Relaxed point defects in CdZnMg4Te2Se4 (P21)

Each is one defect in a periodic cell, named by the atoms that it adds and removes. Nearby atoms may have rearranged, and its site needn't be the most stable one. Unless it was free, the lattice is the bulk crystal's, which may come from another functional.

One interstitial Te atom (Cd4Mg16Se16Te9Zn4, charge -2), loosely relaxed in r2SCAN+rVV10:
49
Lattice="8.6011 -6.0347 0.0221 8.6011 6.0347 0.0221 0.0107 0 12.8545" pbc="T T T"
Zn 3.229 0.326 1.007
Te 5.404 1.772 1.05
Te 9.664 -4.281 1.107
Zn 11.893 -0.06 1.219
Cd 16.22 -0.129 1.22
Te 9.847 1.553 1.207
Te 13.953 1.584 1.187
Cd 7.547 -0.011 1.289
Se 3.151 -0.952 3.018
Mg 5.093 -2.622 3.226
Se 11.905 -1.375 3.324
Se 7.81 4.349 3.336
Mg 9.722 -2.791 3.43
Se 7.415 -1.578 3.43
Mg 5.477 3.253 3.407
Mg 10.118 3.016 3.621
Se 12.275 2.645 5.179
Se 9.79 -4.412 5.404
Mg 7.252 0.012 5.441
Mg 3.304 0.147 5.375
Se 9.404 1.199 5.399
Se 5.342 1.709 5.439
Mg 11.804 0.111 5.476
Mg 8.168 5.662 5.491
Te 14.522 0.558 6.527
Mg 10.189 2.818 7.292
Mg 5.533 3.462 7.381
Mg 5.19 -2.924 7.455
Mg 9.541 -2.898 7.476
Se 7.363 -1.491 7.502
Se 11.695 -1.539 7.535
Se 3.267 -1.172 7.618
Se 8.068 4.115 7.575
Mg 15.952 0.173 9.058
Mg 7.482 0.285 9.372
Se 9.545 -4.492 9.454
Mg 11.958 0.086 9.523
Se 9.808 1.41 9.483
Se 5.399 1.821 9.489
Mg 3.24 0.405 9.554
Se 13.894 1.754 9.791
Cd 9.585 -2.905 11.542
Te 7.51 4.679 11.537
Cd 9.73 2.979 11.617
Zn 5.483 3.062 11.611
Te 7.346 -1.314 11.674
Zn 5.301 -2.991 11.804
Te 11.953 -1.44 11.825
Te 3.29 -1.27 11.784

One interstitial Te atom (Cd4Mg16Se16Te9Zn4, charge -1, atomic moments summing to 0.6 μB), relaxed in r2SCAN+rVV10:
49
Lattice="8.6011 -6.0347 0.0221 8.6011 6.0347 0.0221 0.0107 0 12.8545" pbc="T T T"
Zn 3.22 0.24 1.045
Te 9.682 -4.344 1.12
Te 13.96 1.574 1.133
Te 5.363 1.738 1.066
Zn 11.904 -0.074 1.217
Cd 16.2 -0.138 1.208
Cd 7.547 0.01 1.233
Te 9.862 1.53 1.215
Mg 5.271 -2.571 3.111
Se 3.188 -1.033 3.095
Se 11.908 -1.367 3.327
Se 7.812 4.324 3.303
Mg 9.759 -2.806 3.398
Se 7.537 -1.482 3.427
Mg 5.47 3.259 3.405
Mg 10.121 3.029 3.553
Se 12.672 2.536 5.099
Se 9.809 -4.392 5.403
Mg 7.373 0.109 5.432
Mg 3.318 0.183 5.377
Se 5.372 1.698 5.431
Mg 8.187 5.711 5.38
Mg 11.771 0.101 5.461
Se 9.511 1.414 5.492
Te 14.507 0.58 6.378
Mg 5.215 -2.867 7.445
Mg 5.407 3.34 7.434
Mg 9.528 -2.897 7.486
Se 11.672 -1.516 7.534
Se 7.383 -1.448 7.463
Mg 9.97 2.934 7.52
Se 3.184 -1.237 7.551
Se 7.843 4.274 7.585
Mg 15.939 0.221 9.232
Mg 7.436 0.238 9.409
Se 9.54 -4.49 9.461
Mg 11.892 0.103 9.525
Mg 3.187 0.325 9.533
Se 5.341 1.739 9.513
Se 9.724 1.417 9.558
Se 13.858 1.754 9.719
Cd 9.621 -2.934 11.579
Zn 5.436 3.009 11.618
Te 7.469 4.63 11.566
Te 7.36 -1.368 11.672
Cd 9.72 2.999 11.682
Zn 5.319 -3.022 11.763
Te 11.957 -1.432 11.817
Te 3.307 -1.303 11.787

One interstitial Mg atom (Cd4Mg17Se16Te8Zn4, charge +2), loosely relaxed in r2SCAN+rVV10:
49
Lattice="8.6011 -6.0347 0.0221 8.6011 6.0347 0.0221 0.0107 0 12.8545" pbc="T T T"
Te 5.242 1.692 1.106
Te 13.82 1.784 1.11
Mg 7.557 3.151 1.136
Te 9.867 -4.395 1.232
Zn 3.158 -0.14 1.23
Cd 7.483 -0.127 1.2
Zn 12.014 -0.084 1.222
Cd 16.102 0.296 1.153
Te 9.8 1.586 1.217
Se 11.824 -1.249 3.343
Se 7.54 4.577 3.289
Se 3.3 -1.281 3.356
Mg 5.4 -2.771 3.453
Mg 9.714 -2.739 3.456
Se 7.543 -1.389 3.473
Mg 5.248 3.258 3.516
Mg 9.845 3.261 3.521
Se 9.693 -4.352 5.433
Mg 3.244 0.269 5.433
Mg 7.55 0.26 5.445
Mg 11.85 0.267 5.445
Mg 16.16 0.254 5.416
Se 5.394 1.688 5.484
Se 9.704 1.691 5.48
Se 14.014 1.662 5.461
Se 3.269 -1.337 7.441
Se 7.546 4.715 7.422
Mg 5.412 -2.77 7.484
Mg 9.688 -2.757 7.478
Se 7.54 -1.325 7.463
Se 11.852 -1.34 7.451
Mg 5.395 3.284 7.513
Mg 9.711 3.293 7.5
Se 9.712 -4.423 9.435
Mg 3.28 0.271 9.431
Mg 11.88 0.258 9.446
Mg 16.124 0.326 9.399
Se 9.698 1.595 9.423
Mg 7.51 0.257 9.47
Se 5.393 1.73 9.57
Se 13.987 1.72 9.583
Zn 5.375 -2.984 11.616
Zn 5.287 3.049 11.604
Cd 9.868 3.006 11.587
Cd 9.76 -3.031 11.657
Te 7.479 -1.448 11.659
Te 7.485 4.615 11.673
Te 3.379 -1.279 11.759
Te 11.928 -1.286 11.777

One interstitial Mg atom (Cd4Mg17Se16Te8Zn4, charge +1, atomic moments summing to 0.4 μB), loosely relaxed in r2SCAN+rVV10:
49
Lattice="8.6011 -6.0347 0.0221 8.6011 6.0347 0.0221 0.0107 0 12.8545" pbc="T T T"
Te 5.33 1.739 1.111
Te 13.909 1.654 1.112
Te 9.869 -4.347 1.229
Zn 3.184 -0.063 1.233
Cd 7.545 -0.105 1.214
Zn 11.956 -0.138 1.211
Cd 16.225 0.11 1.187
Te 9.858 1.549 1.2
Mg 7.637 3.313 1.164
Se 3.29 -1.28 3.324
Mg 5.376 -2.798 3.398
Se 11.833 -1.272 3.376
Mg 9.754 3.34 3.423
Mg 9.718 -2.728 3.455
Se 7.527 -1.407 3.471
Mg 5.239 3.243 3.578
Se 7.408 4.6 3.564
Se 9.687 -4.348 5.434
Mg 3.22 0.241 5.413
Mg 7.569 0.257 5.429
Mg 11.847 0.282 5.429
Se 9.703 1.725 5.407
Mg 16.115 0.286 5.495
Se 5.381 1.631 5.51
Se 13.982 1.719 5.478
Se 3.237 -1.337 7.443
Se 11.867 -1.332 7.442
Se 7.558 4.704 7.443
Mg 9.709 -2.759 7.475
Mg 5.398 -2.727 7.492
Se 7.561 -1.323 7.457
Mg 5.415 3.278 7.504
Mg 9.695 3.264 7.48
Se 9.698 -4.424 9.429
Mg 3.255 0.249 9.448
Mg 11.899 0.26 9.449
Mg 16.089 0.334 9.376
Se 9.716 1.598 9.434
Mg 7.533 0.251 9.468
Se 5.388 1.677 9.529
Se 13.974 1.77 9.586
Zn 5.306 3.021 11.546
Te 7.422 4.609 11.472
Cd 9.758 -3.016 11.646
Cd 9.803 3.055 11.615
Zn 5.377 -3.004 11.681
Te 7.468 -1.443 11.665
Te 11.957 -1.323 11.741
Te 3.379 -1.278 11.789

One interstitial Cd atom (Cd5Mg16Se16Te8Zn4, charge +2), loosely relaxed in r2SCAN+rVV10:
49
Lattice="8.6011 -6.0347 0.0221 8.6011 6.0347 0.0221 0.0107 0 12.8545" pbc="T T T"
Te 5.141 1.682 1.097
Te 13.8 1.767 1.112
Cd 7.532 3.113 1.111
Te 9.817 -4.407 1.237
Zn 3.078 -0.182 1.246
Zn 12.048 -0.151 1.232
Cd 7.454 -0.098 1.209
Cd 16.069 0.25 1.166
Te 9.847 1.564 1.229
Se 3.247 -1.298 3.374
Se 11.796 -1.267 3.359
Se 7.498 4.615 3.376
Mg 5.359 -2.771 3.452
Mg 9.671 -2.738 3.456
Se 7.501 -1.382 3.472
Mg 5.234 3.249 3.512
Mg 9.776 3.258 3.534
Se 9.664 -4.332 5.445
Mg 3.201 0.272 5.436
Mg 11.815 0.273 5.445
Mg 7.508 0.255 5.455
Mg 16.123 0.296 5.456
Se 5.355 1.681 5.485
Se 9.66 1.683 5.49
Se 13.967 1.682 5.473
Se 3.219 -1.331 7.447
Se 7.509 4.72 7.432
Mg 5.364 -2.754 7.493
Mg 9.662 -2.736 7.484
Se 7.502 -1.327 7.472
Se 11.826 -1.328 7.454
Mg 5.36 3.285 7.508
Mg 9.668 3.289 7.506
Se 9.685 -4.402 9.439
Mg 3.241 0.276 9.434
Mg 11.846 0.269 9.448
Mg 16.092 0.372 9.366
Se 9.659 1.59 9.427
Mg 7.473 0.254 9.477
Se 5.357 1.729 9.566
Se 13.946 1.738 9.59
Zn 5.329 -2.976 11.629
Cd 9.823 3.008 11.589
Zn 5.243 3.057 11.592
Te 7.438 4.644 11.613
Cd 9.711 -3.031 11.673
Te 7.439 -1.442 11.675
Te 3.331 -1.277 11.764
Te 11.882 -1.288 11.771

Se in place of one Mg atom (Cd4Mg15Se17Te8Zn4, charge +2), relaxed in r2SCAN+rVV10:
48
Lattice="8.6011 -6.0347 0.0221 8.6011 6.0347 0.0221 0.0107 0 12.8545" pbc="T T T"
Te 5.257 1.673 1.122
Te 13.958 1.752 1.078
Te 9.728 -4.422 1.205
Zn 3.222 0.022 1.218
Zn 11.956 0.026 1.247
Cd 16.095 -0.04 1.24
Cd 7.497 0.098 1.301
Te 9.828 1.543 1.25
Se 3.217 -1.286 3.288
Se 11.891 -1.28 3.319
Mg 5.332 -2.743 3.386
Mg 9.75 -2.722 3.4
Mg 5.366 3.253 3.428
Mg 9.711 3.273 3.429
Se 7.528 4.61 3.448
Se 7.531 -1.417 3.466
Mg 7.536 0.325 5.346
Se 9.676 -4.317 5.411
Mg 3.197 0.245 5.356
Mg 11.863 0.256 5.383
Mg 16.136 0.257 5.407
Se 13.994 1.714 5.436
Se 5.357 1.66 5.456
Se 9.705 1.678 5.454
Se 7.533 -1.369 7.441
Se 3.191 -1.34 7.419
Se 11.873 -1.338 7.435
Mg 9.628 3.28 7.442
Se 7.513 4.726 7.449
Mg 5.274 -2.813 7.47
Mg 9.792 -2.825 7.472
Mg 5.414 3.264 7.45
Se 9.658 -4.428 9.438
Mg 3.174 0.189 9.451
Se 7.501 0.178 9.494
Mg 11.924 0.161 9.484
Mg 16.081 0.245 9.498
Se 9.738 1.608 9.508
Se 5.274 1.75 9.624
Se 13.955 1.727 9.564
Zn 5.208 -3.05 11.613
Te 7.442 -1.457 11.636
Cd 9.85 -3.072 11.661
Te 7.451 4.596 11.672
Te 3.301 -1.306 11.772
Te 11.972 -1.318 11.811
Zn 5.383 3.042 11.766
Cd 9.706 3.027 11.798

Se in place of one Mg atom (Cd4Mg15Se17Te8Zn4, charge -2), loosely relaxed in r2SCAN+rVV10:
48
Lattice="8.6011 -6.0347 0.0221 8.6011 6.0347 0.0221 0.0107 0 12.8545" pbc="T T T"
Cd 7.622 -0.202 1.046
Te 13.961 1.709 1.136
Te 9.889 -4.429 1.231
Zn 3.35 -0.007 1.164
Te 5.429 1.616 1.18
Te 9.722 1.661 1.229
Cd 16.198 0.049 1.256
Zn 11.835 0.164 1.323
Se 3.276 -1.347 3.272
Se 11.853 -1.274 3.337
Mg 5.413 -2.801 3.429
Se 7.566 -1.416 3.414
Mg 5.367 3.289 3.374
Mg 9.739 -2.776 3.456
Mg 9.708 3.275 3.453
Se 7.541 4.659 3.475
Se 5.339 1.663 5.307
Se 9.713 -4.395 5.448
Mg 3.241 0.173 5.363
Mg 11.806 0.229 5.437
Se 9.653 1.657 5.43
Mg 7.495 0.189 5.462
Mg 16.141 0.214 5.515
Se 13.976 1.645 5.472
Se 3.192 -1.453 7.362
Se 7.571 -1.454 7.381
Se 11.904 -1.381 7.406
Mg 5.424 -2.782 7.514
Mg 9.724 -2.806 7.538
Mg 5.455 3.016 7.532
Se 7.524 4.622 7.492
Mg 9.667 3.113 7.585
Se 6.061 0.721 8.841
Se 9.752 -4.563 9.43
Mg 3.501 0.183 9.359
Mg 11.906 0.209 9.479
Mg 16.127 0.217 9.511
Se 9.725 1.44 9.451
Se 14.021 1.691 9.613
Se 4.671 2.436 9.944
Te 7.573 -1.393 11.463
Cd 9.755 -3.046 11.63
Cd 9.883 2.903 11.553
Zn 5.541 -2.951 11.675
Te 3.431 -1.338 11.742
Te 7.613 4.611 11.736
Te 11.893 -1.189 11.948
Zn 5.42 3.285 12.054

Se in place of one Mg atom (Cd4Mg15Se17Te8Zn4, charge -4), loosely relaxed in r2SCAN+rVV10:
48
Lattice="8.6011 -6.0347 0.0221 8.6011 6.0347 0.0221 0.0107 0 12.8545" pbc="T T T"
Cd 7.554 -0.242 1.063
Cd 16.135 -0.027 1.141
Te 9.789 -4.417 1.191
Te 5.431 1.685 1.19
Te 13.974 1.761 1.156
Zn 3.351 0.106 1.253
Te 9.656 1.683 1.345
Zn 11.817 0.244 1.372
Se 3.273 -1.343 3.27
Se 11.805 -1.287 3.317
Se 7.556 -1.323 3.444
Mg 5.358 3.341 3.418
Mg 9.663 -2.758 3.453
Mg 5.449 -2.736 3.468
Mg 9.654 3.376 3.524
Se 7.497 4.779 3.477
Se 9.85 -4.468 5.348
Se 5.317 1.684 5.287
Mg 3.342 0.119 5.4
Mg 11.696 0.206 5.411
Se 13.806 1.627 5.407
Se 9.656 1.704 5.401
Mg 16.116 0.474 5.5
Mg 7.467 0.314 6.055
Se 7.556 -2.079 6.94
Se 11.888 -1.387 7.356
Se 7.48 4.814 7.363
Mg 9.818 -2.935 7.505
Se 3.23 -1.368 7.455
Mg 5.287 -2.901 7.567
Mg 5.605 2.923 7.62
Mg 9.139 2.769 7.73
Se 7.257 1.204 8.373
Se 9.616 -4.55 9.513
Mg 12.101 -0.038 9.55
Mg 3.263 0.187 9.482
Mg 16.112 0.16 9.484
Se 10.469 1.785 9.599
Se 14.098 1.63 9.696
Se 4.334 2.407 9.789
Te 7.496 -1.267 11.382
Cd 9.706 -2.919 11.62
Zn 5.515 -2.922 11.677
Cd 9.863 2.945 11.749
Te 7.493 4.471 11.659
Zn 5.274 3.052 11.842
Te 3.42 -1.276 11.878
Te 11.897 -1.191 12.097

Se in place of one Mg atom (Cd4Mg15Se17Te8Zn4, charge +1, atomic moments summing to 0.6 μB), loosely relaxed in r2SCAN+rVV10:
48
Lattice="8.6011 -6.0347 0.0221 8.6011 6.0347 0.0221 0.0107 0 12.8545" pbc="T T T"
Te 5.258 1.71 1.124
Te 13.92 1.708 1.118
Te 9.741 -4.413 1.199
Zn 3.24 0.032 1.203
Cd 16.101 -0.027 1.231
Te 9.799 1.597 1.217
Zn 11.889 0.034 1.282
Cd 7.495 0.111 1.26
Se 3.238 -1.276 3.285
Se 11.87 -1.298 3.339
Mg 5.348 -2.749 3.392
Mg 9.73 -2.73 3.403
Se 7.529 -1.393 3.44
Mg 5.374 3.262 3.441
Mg 9.718 3.291 3.414
Se 7.533 4.629 3.451
Se 9.706 -4.333 5.407
Mg 3.24 0.25 5.361
Mg 7.569 0.302 5.378
Mg 11.849 0.251 5.393
Mg 16.15 0.262 5.424
Se 9.719 1.705 5.432
Se 13.989 1.69 5.429
Se 5.396 1.675 5.471
Se 7.584 -1.466 7.354
Se 3.254 -1.316 7.419
Se 11.903 -1.331 7.444
Mg 5.335 -2.818 7.464
Mg 9.826 -2.83 7.476
Mg 5.446 3.278 7.483
Mg 9.693 3.273 7.481
Se 7.555 4.732 7.455
Se 9.663 -4.441 9.441
Se 9.73 1.599 9.414
Se 7.069 -0.077 9.495
Mg 3.201 0.205 9.472
Mg 11.875 0.244 9.467
Mg 16.077 0.244 9.513
Se 13.972 1.735 9.582
Se 5.199 1.847 9.67
Cd 9.874 -3.057 11.646
Cd 9.739 2.947 11.642
Zn 5.232 -3.056 11.662
Te 7.43 -1.521 11.703
Te 7.494 4.594 11.683
Te 3.303 -1.317 11.784
Te 11.944 -1.252 11.82
Zn 5.365 3.13 11.782

Se in place of one Mg atom (Cd4Mg15Se17Te8Zn4, charge -1, atomic moments summing to 0.6 μB), relaxed in r2SCAN+rVV10:
48
Lattice="8.6011 -6.0347 0.0221 8.6011 6.0347 0.0221 0.0107 0 12.8545" pbc="T T T"
Cd 7.553 -0.062 1.067
Te 13.953 1.709 1.128
Te 9.807 -4.397 1.192
Zn 3.287 0.032 1.189
Cd 16.156 0.01 1.248
Te 9.753 1.637 1.236
Te 5.347 1.675 1.183
Zn 11.861 0.112 1.295
Se 3.27 -1.307 3.278
Se 11.875 -1.293 3.339
Mg 5.396 -2.782 3.416
Mg 9.726 -2.737 3.418
Se 7.543 -1.383 3.382
Mg 9.717 3.289 3.447
Mg 5.386 3.255 3.474
Se 7.54 4.652 3.481
Se 9.741 -4.36 5.41
Mg 3.254 0.209 5.363
Mg 11.82 0.251 5.407
Se 9.673 1.676 5.433
Mg 7.557 0.184 5.453
Mg 16.159 0.267 5.477
Se 5.398 1.663 5.506
Se 13.975 1.664 5.46
Se 7.614 -1.572 7.305
Se 3.193 -1.417 7.351
Se 11.872 -1.305 7.447
Mg 9.8 -2.861 7.532
Mg 5.391 -2.775 7.51
Mg 5.413 3.296 7.524
Se 7.56 4.701 7.483
Mg 9.672 3.15 7.572
Se 6.318 0.194 9.038
Se 9.767 -4.56 9.449
Mg 3.439 0.097 9.412
Se 9.687 1.485 9.445
Mg 11.879 0.301 9.493
Mg 16.123 0.251 9.531
Se 14.017 1.725 9.613
Se 4.917 2.158 9.778
Te 7.504 -1.381 11.487
Cd 9.782 -3.022 11.593
Cd 9.827 2.899 11.58
Zn 5.446 -2.962 11.684
Te 7.559 4.594 11.719
Te 3.373 -1.343 11.797
Te 11.904 -1.211 11.879
Zn 5.367 3.233 11.943

Se in place of one Mg atom (Cd4Mg15Se17Te8Zn4, charge -3, atomic moments summing to 0.6 μB), loosely relaxed in r2SCAN+rVV10:
48
Lattice="8.6011 -6.0347 0.0221 8.6011 6.0347 0.0221 0.0107 0 12.8545" pbc="T T T"
Cd 7.514 -0.298 1.149
Cd 16.117 -0.098 1.083
Te 13.963 1.708 1.134
Te 9.737 -4.432 1.201
Zn 3.285 0.087 1.243
Te 5.389 1.637 1.175
Zn 11.837 0.148 1.3
Te 9.665 1.58 1.292
Se 3.236 -1.335 3.284
Se 11.836 -1.302 3.315
Mg 5.426 -2.722 3.416
Mg 9.655 -2.719 3.423
Mg 5.357 3.257 3.43
Se 7.504 4.687 3.417
Mg 9.667 3.281 3.468
Se 7.533 -1.328 3.552
Mg 16.125 0.442 5.344
Se 9.803 -4.389 5.36
Mg 3.277 0.151 5.404
Mg 11.749 0.21 5.415
Se 5.334 1.664 5.403
Se 9.674 1.698 5.448
Se 13.856 1.666 5.393
Mg 7.501 0.456 6.287
Se 7.555 -1.84 7.295
Se 7.519 4.945 7.312
Se 3.161 -1.418 7.436
Se 11.928 -1.404 7.382
Mg 5.315 -2.891 7.527
Mg 9.787 -2.903 7.507
Mg 5.602 3.154 7.547
Mg 9.408 3.115 7.63
Se 7.418 1.571 8.624
Se 9.647 -4.501 9.531
Mg 12.13 -0.007 9.528
Mg 3.147 0.079 9.514
Mg 16.108 0.236 9.483
Se 10.288 1.614 9.491
Se 14.051 1.674 9.681
Se 4.629 2.053 9.677
Te 7.455 -1.244 11.432
Te 7.475 4.427 11.583
Zn 5.503 -2.921 11.696
Cd 9.622 -2.921 11.672
Cd 9.818 2.843 11.681
Zn 5.268 2.969 11.778
Te 3.341 -1.362 11.887
Te 11.911 -1.303 11.984

Se in place of one Cd atom (Cd3Mg16Se17Te8Zn4, charge +4), relaxed in r2SCAN+rVV10:
48
Lattice="8.6011 -6.0347 0.0221 8.6011 6.0347 0.0221 0.0107 0 12.8545" pbc="T T T"
Te 5.257 1.587 1.03
Te 13.404 1.784 1.086
Zn 3.051 -0.058 1.203
Se 7.447 0.109 1.151
Te 10.524 1.656 1.194
Te 9.591 -4.446 1.253
Zn 11.945 -0.611 1.265
Cd 16.108 -0.256 1.261
Se 7.447 -1.277 3.187
Se 3.206 -1.155 3.341
Mg 9.742 -2.782 3.433
Mg 5.19 -2.717 3.439
Se 11.93 -1.462 3.456
Mg 5.453 3.148 3.532
Mg 9.802 3.308 3.516
Se 7.55 4.562 3.498
Se 9.741 1.658 5.43
Se 14.026 1.752 5.431
Se 9.623 -4.256 5.467
Mg 3.153 0.326 5.456
Mg 7.557 0.348 5.472
Mg 11.912 0.273 5.457
Mg 16.145 0.259 5.481
Se 5.37 1.625 5.506
Se 3.191 -1.324 7.424
Se 7.53 -1.318 7.422
Mg 5.351 -2.715 7.482
Mg 9.722 -2.665 7.484
Se 11.907 -1.298 7.49
Mg 9.686 3.24 7.501
Mg 5.427 3.296 7.477
Se 7.557 4.71 7.48
Mg 3.162 0.341 9.342
Se 9.596 -4.324 9.441
Mg 7.536 0.316 9.385
Mg 11.947 0.265 9.498
Mg 16.094 0.267 9.488
Se 5.378 1.643 9.473
Se 9.741 1.557 9.489
Se 14.013 1.81 9.636
Zn 5.471 2.906 11.483
Zn 5.074 -2.927 11.616
Cd 9.794 3.045 11.618
Cd 9.729 -3.11 11.713
Te 3.238 -1.137 11.704
Te 7.452 4.545 11.679
Te 12.003 -1.532 11.765
Te 7.348 -1.426 11.884

Se in place of one Cd atom (Cd3Mg16Se17Te8Zn4, charge +2), loosely relaxed in r2SCAN+rVV10:
48
Lattice="8.6011 -6.0347 0.0221 8.6011 6.0347 0.0221 0.0107 0 12.8545" pbc="T T T"
Te 5.297 1.652 1.014
Se 7.451 0.026 1.147
Te 9.753 1.498 1.148
Te 13.828 1.723 1.146
Te 9.791 -4.457 1.248
Zn 3.212 -0.095 1.227
Zn 11.936 -0.108 1.238
Cd 16.066 0.01 1.244
Se 3.214 -1.336 3.314
Se 11.895 -1.337 3.332
Se 7.527 4.635 3.441
Mg 5.335 -2.781 3.459
Mg 9.76 -2.774 3.452
Se 7.543 -1.411 3.503
Mg 5.409 3.238 3.459
Mg 9.67 3.262 3.456
Mg 3.2 0.239 5.393
Mg 11.862 0.243 5.413
Se 5.366 1.65 5.437
Se 9.706 1.669 5.429
Se 9.681 -4.331 5.462
Mg 7.542 0.279 5.478
Mg 16.141 0.25 5.457
Se 13.993 1.693 5.493
Se 3.222 -1.327 7.439
Mg 5.367 -2.753 7.51
Mg 9.696 -2.743 7.496
Se 7.523 -1.33 7.488
Se 11.856 -1.321 7.459
Mg 5.379 3.269 7.46
Mg 9.683 3.27 7.465
Se 7.525 4.697 7.465
Mg 3.203 0.253 9.449
Mg 7.499 0.347 9.401
Se 9.72 1.585 9.418
Se 9.653 -4.388 9.475
Mg 11.909 0.252 9.477
Mg 16.098 0.259 9.488
Se 5.338 1.704 9.528
Se 14 1.765 9.634
Zn 5.388 3.057 11.531
Cd 9.701 3.021 11.589
Cd 9.773 -3.055 11.721
Zn 5.27 -3.011 11.699
Te 7.44 -1.388 11.663
Te 7.452 4.615 11.694
Te 11.956 -1.351 11.8
Te 3.294 -1.324 11.783

Se in place of one Cd atom (Cd3Mg16Se17Te8Zn4, charge +1, atomic moments summing to 0.6 μB), relaxed in r2SCAN+rVV10:
48
Lattice="8.6011 -6.0347 0.0221 8.6011 6.0347 0.0221 0.0107 0 12.8545" pbc="T T T"
Se 7.412 0.264 0.772
Te 5.203 1.724 1.002
Zn 3.211 -0.098 1.246
Cd 16.063 -0.004 1.235
Te 9.808 1.559 1.235
Te 13.848 1.709 1.159
Te 9.781 -4.475 1.277
Zn 11.921 -0.087 1.277
Se 11.895 -1.368 3.348
Se 3.264 -1.345 3.334
Mg 9.708 -2.762 3.481
Mg 5.443 -2.746 3.459
Se 7.583 -1.401 3.472
Mg 5.423 3.222 3.457
Mg 9.705 3.275 3.494
Se 7.54 4.631 3.451
Mg 3.242 0.23 5.397
Mg 7.566 0.21 5.417
Mg 11.857 0.235 5.398
Se 9.71 -4.367 5.478
Mg 16.146 0.253 5.457
Se 5.401 1.647 5.451
Se 9.711 1.673 5.469
Se 13.99 1.679 5.484
Se 3.239 -1.339 7.449
Se 11.843 -1.341 7.447
Mg 5.383 -2.776 7.508
Mg 9.681 -2.769 7.5
Se 7.525 -1.339 7.48
Mg 5.386 3.266 7.467
Mg 9.684 3.271 7.496
Se 7.528 4.706 7.473
Mg 7.484 0.312 9.412
Se 9.661 -4.403 9.491
Mg 11.854 0.248 9.453
Mg 16.097 0.25 9.514
Mg 3.222 0.255 9.453
Se 9.685 1.604 9.457
Se 5.338 1.723 9.542
Se 13.966 1.721 9.619
Zn 5.318 3.107 11.547
Te 7.407 -1.494 11.557
Zn 5.238 -3.05 11.697
Cd 9.728 2.999 11.68
Te 7.451 4.588 11.696
Cd 9.767 -3.063 11.757
Te 3.302 -1.307 11.781
Te 11.9 -1.288 11.795

Se in place of one Zn atom (Cd4Mg16Se17Te8Zn3, charge +2), relaxed in r2SCAN+rVV10:
48
Lattice="8.6011 -6.0347 0.0221 8.6011 6.0347 0.0221 0.0107 0 12.8545" pbc="T T T"
Te 13.966 1.764 1.014
Te 9.706 1.609 1.132
Te 5.297 1.725 1.124
Cd 7.393 -0.104 1.227
Cd 16.168 -0.075 1.242
Zn 3.281 0.019 1.236
Se 11.885 0.049 1.165
Te 9.781 -4.437 1.255
Se 3.256 -1.293 3.305
Se 7.551 4.599 3.447
Mg 5.322 -2.773 3.481
Mg 9.663 -2.8 3.488
Se 7.5 -1.435 3.461
Se 11.829 -1.375 3.545
Mg 5.394 3.23 3.475
Mg 9.757 3.297 3.487
Mg 3.229 0.245 5.404
Mg 7.523 0.243 5.432
Mg 16.145 0.232 5.448
Se 9.679 1.679 5.432
Se 9.683 -4.368 5.481
Mg 11.823 0.277 5.523
Se 5.376 1.667 5.479
Se 13.982 1.656 5.461
Se 3.234 -1.353 7.429
Mg 5.393 -2.753 7.451
Mg 9.66 -2.766 7.501
Se 11.835 -1.364 7.496
Se 7.522 -1.321 7.467
Mg 5.393 3.26 7.51
Mg 9.661 3.285 7.457
Se 7.516 4.709 7.465
Mg 3.248 0.242 9.433
Mg 11.845 0.35 9.364
Se 9.644 1.597 9.401
Se 9.696 -4.423 9.463
Mg 7.456 0.255 9.472
Mg 16.12 0.265 9.48
Se 13.984 1.723 9.535
Se 5.342 1.732 9.599
Zn 5.311 -2.917 11.479
Cd 9.766 3.083 11.523
Te 11.942 -1.34 11.628
Cd 9.69 -3.092 11.709
Te 7.458 -1.458 11.684
Zn 5.441 2.986 11.687
Te 7.464 4.608 11.677
Te 3.328 -1.275 11.788

Te in place of one Mg atom (Cd4Mg15Se16Te9Zn4, charge +2), loosely relaxed in r2SCAN+rVV10:
48
Lattice="8.6011 -6.0347 0.0221 8.6011 6.0347 0.0221 0.0107 0 12.8545" pbc="T T T"
Te 5.261 1.688 1.123
Te 13.94 1.721 1.084
Te 9.736 -4.455 1.214
Cd 16.091 -0.052 1.226
Zn 3.245 0.022 1.246
Zn 11.92 0.027 1.278
Cd 7.49 0.094 1.307
Te 9.809 1.556 1.259
Se 3.232 -1.304 3.298
Se 11.872 -1.299 3.329
Mg 5.339 -2.766 3.385
Mg 9.741 -2.745 3.396
Mg 5.366 3.26 3.426
Mg 9.709 3.282 3.428
Se 7.527 4.613 3.445
Se 7.529 -1.433 3.454
Mg 3.219 0.247 5.342
Mg 7.538 0.317 5.314
Se 9.684 -4.345 5.401
Mg 16.136 0.246 5.41
Mg 11.843 0.256 5.37
Se 13.986 1.687 5.429
Se 5.369 1.667 5.453
Se 9.696 1.685 5.451
Se 7.536 -1.429 7.354
Se 3.222 -1.324 7.407
Se 11.85 -1.323 7.426
Mg 5.387 3.292 7.429
Mg 9.662 3.31 7.419
Mg 9.801 -2.851 7.452
Mg 5.271 -2.84 7.455
Se 7.515 4.713 7.452
Se 9.637 -4.425 9.438
Mg 3.131 0.18 9.453
Mg 11.977 0.159 9.483
Mg 16.083 0.232 9.502
Te 7.503 0.253 9.488
Se 9.882 1.697 9.501
Se 13.986 1.735 9.571
Se 5.139 1.83 9.618
Zn 5.202 -3.059 11.631
Cd 9.874 -3.105 11.678
Te 7.454 -1.527 11.735
Te 7.444 4.573 11.665
Te 3.327 -1.282 11.787
Te 11.935 -1.285 11.831
Zn 5.332 3.079 11.78
Cd 9.738 3.063 11.823
